Relaxed crystal structures

K2PtTe2 (Immm), relaxed in optB86b-vdW:
{"group": "Immm", "cell": {"a": 10.218, "b": 7.807, "c": 3.997}, "sites": [["K", "4f", 0.2931, 0, 0.5], ["Pt", "2a", 0, 0, 0], ["Te", "4h", 0, 0.226, 0.5]]}

Cs2PtTe2 (Immm), relaxed in optB86b-vdW:
{"group": "Immm", "cell": {"a": 11.172, "b": 8.241, "c": 4.062}, "sites": [["Cs", "4f", 0.2988, 0, 0.5], ["Pt", "2a", 0, 0, 0], ["Te", "4h", 0, 0.2108, 0.5]]}

K2PtAs2 (Cmcm), relaxed in optB86b-vdW:
{"group": "Cmcm", "cell": {"a": 10.257, "b": 7.633, "c": 6.901}, "sites": [["K", "8g", 0.2988, 0.0613, 0.25], ["Pt", "4c", 0, 0.9507, 0.25], ["As", "8f", 0, 0.2288, 0.0485]]}

K2PtAs2 (Cmmm), relaxed in optB86b-vdW:
{"group": "Cmmm", "cell": {"a": 5.666, "b": 11.605, "c": 4.136}, "sites": [["K", "4i", 0, 0.3431, 0], ["Pt", "2a", 0, 0, 0], ["As", "4j", 0, 0.1177, 0.5]]}

K4PtTe4 (Pmmm), relaxed in optB86b-vdW:
{"group": "Pmmm", "cell": {"a": 10.335, "b": 7.276, "c": 4.122}, "sites": [["K", "2j", 0.301, 0, 0.5], ["K", "2k", 0.2036, 0.5, 0], ["Pt", "1a", 0, 0, 0], ["Te", "2n", 0, 0.2332, 0.5], ["Te", "2o", 0.5, 0.2911, 0]]}

Cs2PtTe3 (C2/m), relaxed in optB86b-vdW:
{"group": "C2/m", "cell": {"a": 18.244, "b": 4.168, "c": 13.102, "beta": 116.79}, "sites": [["Cs", "2a", 0, 0, 0], ["Cs", "2d", 0, 0.5, 0.5], ["Cs", "4i", 0.8593, 0, 0.6544], ["Pt", "4i", 0.8248, 0, 0.1399], ["Te", "4i", 0.7793, 0, 0.913], ["Te", "4i", 0.435, 0, 0.1838], ["Te", "4i", 0.8096, 0, 0.345]]}

K2PtAs2 (Cmcm), relaxed in optB86b-vdW:
{"group": "Cmcm", "cell": {"a": 6.336, "b": 14.331, "c": 6.051}, "sites": [["K", "4c", 0, 0.7977, 0.25], ["K", "4c", 0, 0.4192, 0.25], ["Pt", "4a", 0, 0, 0], ["As", "8g", 0.1934, 0.1125, 0.25]]}

Cs2PtTe2 (Cmcm), relaxed in optB86b-vdW:
{"group": "Cmcm", "cell": {"a": 8.4, "b": 14.303, "c": 6.267}, "sites": [["Cs", "4c", 0, 0.7901, 0.25], ["Cs", "4c", 0, 0.3884, 0.25], ["Pt", "4a", 0, 0, 0], ["Te", "8g", 0.211, 0.0888, 0.25]]}

PtSc4Te5 (C2/m), relaxed in optB86b-vdW:
{"group": "C2/m", "cell": {"a": 17.572, "b": 3.946, "c": 8.194, "beta": 103.27}, "sites": [["Sc", "4i", 0.5022, 0, 0.2421], ["Sc", "4i", 0.1645, 0, 0.0874], ["Pt", "2a", 0, 0, 0], ["Te", "2c", 0, 0, 0.5], ["Te", "4i", 0.6672, 0, 0.3393], ["Te", "4i", 0.6658, 0, 0.8269]]}

CsKPtTe2 (Cmcm), relaxed in optB86b-vdW:
{"group": "Cmcm", "cell": {"a": 8.138, "b": 15.485, "c": 5.74}, "sites": [["Cs", "4c", 0, 0.7901, 0.25], ["K", "4c", 0, 0.4201, 0.25], ["Pt", "4a", 0, 0, 0], ["Te", "8g", 0.2227, 0.091, 0.25]]}

Fr2PtTe2 (Immm), relaxed in optB86b-vdW:
{"group": "Immm", "cell": {"a": 11.387, "b": 8.352, "c": 4.083}, "sites": [["Fr", "4f", 0.3, 0, 0.5], ["Pt", "2a", 0, 0, 0], ["Te", "4h", 0, 0.2072, 0.5]]}
